Relaxed crystal structures

BaV(BO3)2 (R-3), relaxed in r2SCAN+U:
{"group": "R-3", "cell": {"a": 5.019, "c": 16.243}, "sites": [["Ba", "3a", 0, 0, 0], ["V", "3b", 0, 0, 0.5], ["B", "6c", 0, 0, 0.2321], ["O", "18f", 0.1931, -0.1185, 0.2363]]}

Sr8ScV3O16 (P-1), relaxed in r2SCAN+U:
{"group": "P-1", "cell": {"a": 7.793, "b": 7.729, "c": 6.864, "alpha": 106.34, "beta": 106.56, "gamma": 90.02}, "sites": [["Sc", "1a", 0, 0, 0], ["V", "1d", 0.5, 0, 0], ["V", "1c", 0, 0.5, 0], ["V", "1e", 0.5, 0.5, 0], ["Sr", "2i", 0.3187, 0.3244, 0.2891], ["Sr", "2i", 0.8258, 0.3253, 0.2896], ["Sr", "2i", 0.3191, 0.8205, 0.2905], ["Sr", "2i", 0.8248, 0.8189, 0.2875], ["O", "2i", 0.0911, 0.0851, 0.332], ["O", "2i", 0.5711, 0.0787, 0.3052], ["O", "2i", 0.0849, 0.5787, 0.3215], ["O", "2i", 0.5729, 0.5737, 0.3037], ["O", "2i", 0.2618, -0.0018, -0.0058], ["O", "2i", 0.9994, 0.2625, -0.0016], ["O", "2i", 0.4994, 0.244, -0.0024], ["O", "2i", 0.2512, 0.4998, -0.0026]]}

Sr8MgV3O16 (C2/m), relaxed in r2SCAN+U:
{"group": "C2/m", "cell": {"a": 10.878, "b": 10.889, "c": 6.84, "beta": 113.51}, "sites": [["Sr", "4i", 0.172, 0, 0.7145], ["Sr", "4i", 0.3152, 0, 0.2892], ["Sr", "8j", 0.0721, 0.2428, 0.2878], ["Mg", "2a", 0, 0, 0], ["V", "2b", 0, 0.5, 0], ["V", "4e", 0.25, 0.25, 0], ["O", "4i", 0.0876, 0, 0.3343], ["O", "4i", 0.4282, 0, 0.7015], ["O", "8j", 0.1281, 0.3721, 0.0025], ["O", "8j", 0.1307, 0.1317, 0.9986], ["O", "8j", 0.1719, 0.2525, 0.6901]]}

Ca8AlV3O16 (P-1), relaxed in r2SCAN+U:
{"group": "P-1", "cell": {"a": 7.463, "b": 7.382, "c": 6.525, "alpha": 106.47, "beta": 106.69, "gamma": 90.26}, "sites": [["Al", "1a", 0, 0, 0], ["V", "1d", 0.5, 0, 0], ["V", "1c", 0, 0.5, 0], ["V", "1e", 0.5, 0.5, 0], ["Ca", "2i", 0.3137, 0.3181, 0.2956], ["Ca", "2i", 0.836, 0.8192, 0.2962], ["Ca", "2i", 0.8229, 0.3223, 0.2912], ["Ca", "2i", 0.3116, 0.8264, 0.2955], ["O", "2i", 0.0933, 0.0736, 0.3244], ["O", "2i", 0.5692, 0.095, 0.3197], ["O", "2i", 0.0777, 0.594, 0.3332], ["O", "2i", 0.5908, 0.5687, 0.3192], ["O", "2i", 0.2484, 0.0257, 0.9862], ["O", "2i", 0.975, 0.2529, 0.0097], ["O", "2i", 0.5287, 0.2413, 0.9832], ["O", "2i", 0.2536, 0.4716, 0.0113]]}

Ba2Sr6AlV3O16 (P-1), relaxed in r2SCAN+U:
{"group": "P-1", "cell": {"a": 7.764, "b": 7.663, "c": 13.828, "alpha": 106.06, "beta": 106.28, "gamma": 90.1}, "sites": [["Al", "2i", 0.997, 0.9971, 0.2438], ["V", "2i", 0.4974, 0.9975, 0.2443], ["V", "2i", 0.997, 0.4969, 0.2441], ["V", "2i", 0.4966, 0.4966, 0.2429], ["Sr", "2i", 0.1706, 0.1757, 0.103], ["Sr", "2i", 0.6828, 0.1762, 0.104], ["Sr", "2i", 0.1714, 0.678, 0.104], ["Sr", "2i", 0.6835, 0.6783, 0.1048], ["Ba", "2i", 0.3192, 0.3229, 0.3965], ["Ba", "2i", 0.8279, 0.8241, 0.3976], ["Sr", "2i", 0.8256, 0.3187, 0.3882], ["Sr", "2i", 0.3115, 0.8187, 0.3864], ["O", "2i", 0.9203, 0.9225, 0.0935], ["O", "2i", 0.4236, 0.9231, 0.0944], ["O", "2i", 0.9172, 0.4184, 0.0881], ["O", "2i", 0.4234, 0.4206, 0.0938], ["O", "2i", 0.0731, 0.0708, 0.3931], ["O", "2i", 0.5719, 0.0722, 0.3973], ["O", "2i", 0.0816, 0.5807, 0.4087], ["O", "2i", 0.5686, 0.5714, 0.3906], ["O", "2i", 0.2518, 0.9948, 0.2433], ["O", "2i", 0.7421, 0.9995, 0.2445], ["O", "2i", 0.996, 0.2517, 0.2449], ["O", "2i", 0.9987, 0.7429, 0.2443], ["O", "2i", 0.4981, 0.2404, 0.2442], ["O", "2i", 0.4956, 0.7529, 0.243], ["O", "2i", 0.247, 0.4986, 0.2429], ["O", "2i", 0.7465, 0.4946, 0.2442]]}

LiSr6La2V3O16 (P-1), relaxed in r2SCAN+U:
{"group": "P-1", "cell": {"a": 7.594, "b": 7.605, "c": 13.921, "alpha": 105.86, "beta": 105.85, "gamma": 89.96}, "sites": [["Li", "2i", -0.0063, -0.0062, 0.2383], ["V", "2i", 0.4926, 0.9945, 0.2372], ["V", "2i", 1.0016, 0.5004, 0.2524], ["V", "2i", 0.4954, 0.4959, 0.2419], ["Sr", "2i", 0.1633, 0.1732, 0.1066], ["Sr", "2i", 0.6964, 0.1721, 0.1075], ["Sr", "2i", 0.1598, 0.6841, 0.1053], ["Sr", "2i", 0.6898, 0.6798, 0.1007], ["La", "2i", 0.3178, 0.3101, 0.3955], ["La", "2i", 0.8222, 0.83, 0.3881], ["Sr", "2i", 0.8242, 0.3173, 0.3951], ["Sr", "2i", 0.3195, 0.8272, 0.3938], ["O", "2i", 0.9094, 0.9124, 0.078], ["O", "2i", 0.4237, 0.9219, 0.0955], ["O", "2i", 0.9191, 0.421, 0.0923], ["O", "2i", 0.4256, 0.4241, 0.0944], ["O", "2i", 0.0975, 0.0961, 0.4357], ["O", "2i", 0.5772, 0.0842, 0.4111], ["O", "2i", 0.0837, 0.5783, 0.4104], ["O", "2i", 0.5822, 0.5831, 0.4184], ["O", "2i", 0.2665, 0.0032, 0.2544], ["O", "2i", 0.737, 1.0036, 0.2549], ["O", "2i", 0.0054, 0.2645, 0.2553], ["O", "2i", 0.999, 0.7395, 0.2541], ["O", "2i", 0.4962, 0.2446, 0.2471], ["O", "2i", 0.5007, 0.7541, 0.2481], ["O", "2i", 0.2616, 0.501, 0.2535], ["O", "2i", 0.7429, 0.5026, 0.255]]}

LiSr6La2V3O16 (Cm), relaxed in r2SCAN+U:
{"group": "Cm", "cell": {"a": 5.423, "b": 12.603, "c": 10.843, "beta": 90.55}, "sites": [["Li", "2a", 0, 0, 0], ["Sr", "4b", 0.0003, 0.1424, 0.7559], ["Sr", "4b", 0.4962, 0.1444, 0.4969], ["Sr", "4b", 0.4959, 0.3586, 0.2406], ["La", "4b", 0.4973, 0.1398, 0.0024], ["V", "2a", 0.4956, 0, 0.2476], ["V", "2a", 0.5011, 0, 0.75], ["V", "2a", 0.9985, 0, 0.4981], ["O", "2a", 0.2431, 0, 0.377], ["O", "2a", 0.2519, 0, 0.6262], ["O", "2a", 0.2595, 0, 0.1292], ["O", "2a", 0.2655, 0, 0.8684], ["O", "2a", 0.738, 0, 0.123], ["O", "2a", 0.7378, 0, 0.8681], ["O", "2a", 0.7401, 0, 0.6264], ["O", "2a", 0.7415, 0, 0.3737], ["O", "4b", 0.0219, 0.1806, 0.9964], ["O", "4b", 0.491, 0.3477, 0.5044], ["O", "4b", 0.4986, 0.1551, 0.7496], ["O", "4b", 0.4993, 0.1606, 0.2458]]}
